Relaxed structures: Pa-3 PtP2(110) on Pn-3m Cu2O(110)

1 cell of PtP2(110) on 2 of Cu2O(110), with [001] along [1-10]; the film is strained by +5.0% and +5.0% in the plane and −2.7% along its normal. The learned potential PET-MAD placed the film on the substrate, for up to three pairs of terminations. DFT then relaxed up to 6 Å on each side of the interface, with the rest of the substrate held and the rest of the film rigid, and the same atoms of each slab alone.

The interface (64 Cu, 32 O, 44 P and 22 Pt atoms), relaxed in r2SCAN+rVV10:
162
Lattice="0 5.996 0 -8.4796 0 0 0 0 57.6" pbc="T T F"
Cu -6.662 3.002 6.521
Cu -2.422 3.002 6.521
O -6.235 0.005 7.203
O -1.995 0.005 7.203
O -8.43 3.002 7.174
O -4.191 3.002 7.174
Cu -5.117 1.411 7.332
Cu -0.877 1.411 7.332
Cu -5.115 4.595 7.336
Cu -0.875 4.595 7.336
Cu -7.337 0.005 8.65
Cu -3.097 0.005 8.65
Cu -7.556 2.997 8.837
Cu -3.316 2.997 8.837
O -8.429 0.005 10.15
O -4.189 0.005 10.15
Cu -5.24 1.518 10.193
Cu -1 1.518 10.193
O -6.327 3.004 10.217
O -2.087 3.004 10.217
Cu -5.236 4.486 10.188
Cu -0.996 4.486 10.188
Cu -7.42 0 11.672
Cu -3.18 0 11.672
Cu -7.42 2.998 11.672
Cu -3.18 2.998 11.672
O -6.36 0 13.171
O -2.12 0 13.171
Cu -5.3 1.499 13.171
Cu -1.06 1.499 13.171
O -4.24 2.998 13.171
O 0 2.998 13.171
Cu -5.3 4.497 13.171
Cu -1.06 4.497 13.171
Cu -7.42 0 14.67
Cu -3.18 0 14.67
Cu -7.42 2.998 14.67
Cu -3.18 2.998 14.67
O -4.24 0 16.169
O 0 0 16.169
Cu -5.3 1.499 16.169
Cu -1.06 1.499 16.169
O -6.36 2.998 16.169
O -2.12 2.998 16.169
Cu -5.3 4.497 16.169
Cu -1.06 4.497 16.169
Cu -7.42 0 17.668
Cu -3.18 0 17.668
Cu -7.42 2.998 17.668
Cu -3.18 2.998 17.668
O -6.36 0 19.167
O -2.12 0 19.167
Cu -5.3 1.499 19.167
Cu -1.06 1.499 19.167
O -4.24 2.998 19.167
O 0 2.998 19.167
Cu -5.3 4.497 19.167
Cu -1.06 4.497 19.167
Cu -7.42 0 20.666
Cu -3.18 0 20.666
Cu -7.42 2.998 20.666
Cu -3.18 2.998 20.666
O -4.24 0 22.165
O 0 0 22.165
Cu -5.3 1.499 22.165
Cu -1.06 1.499 22.165
O -6.36 2.998 22.165
O -2.12 2.998 22.165
Cu -5.3 4.497 22.165
Cu -1.06 4.497 22.165
Cu -7.42 0 23.664
Cu -3.18 0 23.664
Cu -7.42 2.998 23.664
Cu -3.18 2.998 23.664
O -2.031 0.039 25.073
Cu -1.028 1.559 25.132
O -4.256 2.983 25.148
Cu -5.329 4.484 25.132
Cu -1.005 4.531 25.102
Cu -5.335 1.489 25.162
O -8.446 3.039 25.173
O -6.404 5.981 25.195
Cu -3.197 5.923 26.464
Cu -7.591 5.991 26.625
Cu -7.461 3.066 26.716
Cu -3.27 3.069 26.713
O -4.457 5.87 27.753
Cu -5.435 1.495 27.852
O -0.238 0.105 28.065
Cu -1.387 1.568 28.067
Cu -5.448 4.36 28.105
O -6.54 2.943 28.263
O -2.344 3.113 28.267
Cu -1.299 4.604 28.256
Cu -3.411 0.355 29.263
Cu -7.599 1.254 29.294
P -5.603 0.686 30.178
P -0.401 2.142 30.89
P -2.106 0.678 30.974
Pt -1.199 4.429 31.047
Pt -5.552 4.533 31.056
P -5.463 2.167 31.76
P -7.654 5.157 31.943
P -2.529 3.757 32.808
Pt -7.648 1.457 32.879
Pt -3.384 1.451 32.879
P -4.268 5.135 32.873
P -7.635 3.799 33.713
P -1.265 0.799 33.956
P -6.405 0.794 34.813
P -4.621 2.133 34.828
Pt -5.51 4.459 34.826
Pt -1.274 4.471 34.812
P -1.276 2.131 35.697
P -3.389 5.125 35.907
Pt -7.633 1.466 36.782
Pt -3.392 1.473 36.782
P -6.729 3.796 36.783
P -0.043 5.131 36.777
P -3.385 3.811 37.67
P -5.508 0.815 37.867
P -2.169 0.8 38.745
P -0.379 2.127 38.748
Pt -5.512 4.468 38.746
Pt -1.263 4.466 38.748
P -5.515 2.131 39.628
P -7.629 5.125 39.838
Pt -7.631 1.473 40.714
Pt -3.393 1.466 40.713
P -2.49 3.796 40.715
P -4.283 5.131 40.709
P -7.625 3.811 41.601
P -1.268 0.815 41.798
P -6.409 0.8 42.676
P -4.619 2.127 42.679
Pt -5.503 4.466 42.679
Pt -1.272 4.468 42.677
P -1.276 2.131 43.559
P -3.389 5.125 43.769
Pt -7.633 1.466 44.644
Pt -3.392 1.473 44.645
P -6.729 3.796 44.646
P -0.043 5.131 44.64
P -3.385 3.811 45.532
P -5.508 0.815 45.729
P -2.115 0.788 46.566
P -0.34 2.128 46.639
Pt -5.524 4.472 46.625
Pt -1.247 4.468 46.595
P -5.549 2.14 47.483
P -7.643 5.102 47.785
Pt -3.392 1.469 48.431
P -2.563 3.793 48.424
P -4.252 5.2 48.536
Pt -7.621 1.497 48.668
P -7.689 3.787 49.593
P -1.338 0.764 49.752
Pt -1.452 4.35 50.301
Pt -5.525 4.528 50.281
P -4.576 2.308 50.385
P -6.24 0.737 50.578
P -2.271 2.319 51.133

The strained slab of Pa-3 PtP2(110) alone (44 P and 22 Pt atoms), relaxed in r2SCAN+rVV10:
66
Lattice="0 5.996 0 -8.4796 0 0 0 0 34.56" pbc="T T F"
P -4.621 0.608 6.746
P -0.566 2.25 7.349
P -2.267 0.695 7.508
Pt -5.338 4.564 7.645
Pt -1.307 4.45 7.652
P -5.456 2.155 8.189
P -7.604 5.188 8.358
Pt -7.678 1.455 9.284
P -2.53 3.756 9.417
Pt -3.394 1.473 9.492
P -4.228 5.163 9.498
P -7.635 3.84 10.154
P -1.252 0.821 10.473
P -6.45 0.823 11.296
Pt -5.535 4.48 11.346
Pt -1.262 4.486 11.338
P -4.665 2.164 11.376
P -1.282 2.151 12.221
P -3.396 5.145 12.431
Pt -7.64 1.487 13.306
Pt -3.398 1.494 13.306
P -6.736 3.817 13.307
P -0.05 5.151 13.301
P -3.392 3.832 14.194
P -5.515 0.836 14.391
P -2.176 0.821 15.268
P -0.386 2.147 15.272
Pt -5.519 4.489 15.27
Pt -1.27 4.486 15.272
P -5.522 2.151 16.152
P -7.636 5.145 16.362
Pt -7.638 1.494 17.238
Pt -3.4 1.487 17.237
P -2.497 3.817 17.238
P -4.29 5.151 17.233
P -7.632 3.832 18.125
P -1.275 0.836 18.322
P -6.416 0.821 19.2
P -4.625 2.147 19.203
Pt -5.51 4.486 19.203
Pt -1.279 4.489 19.201
P -1.282 2.151 20.083
P -3.396 5.145 20.293
Pt -7.64 1.487 21.168
Pt -3.398 1.494 21.169
P -6.736 3.817 21.17
P -0.05 5.151 21.164
P -3.392 3.832 22.056
P -5.515 0.836 22.253
P -2.122 0.809 23.09
Pt -5.531 4.492 23.149
Pt -1.254 4.489 23.119
P -0.347 2.148 23.163
P -5.556 2.16 24.007
P -7.65 5.123 24.309
P -2.57 3.813 24.948
Pt -3.399 1.49 24.954
P -4.259 5.221 25.06
Pt -7.628 1.518 25.192
P -7.696 3.807 26.117
P -1.345 0.785 26.276
Pt -1.459 4.371 26.825
Pt -5.532 4.549 26.805
P -4.583 2.328 26.909
P -6.247 0.757 27.102
P -2.278 2.339 27.657
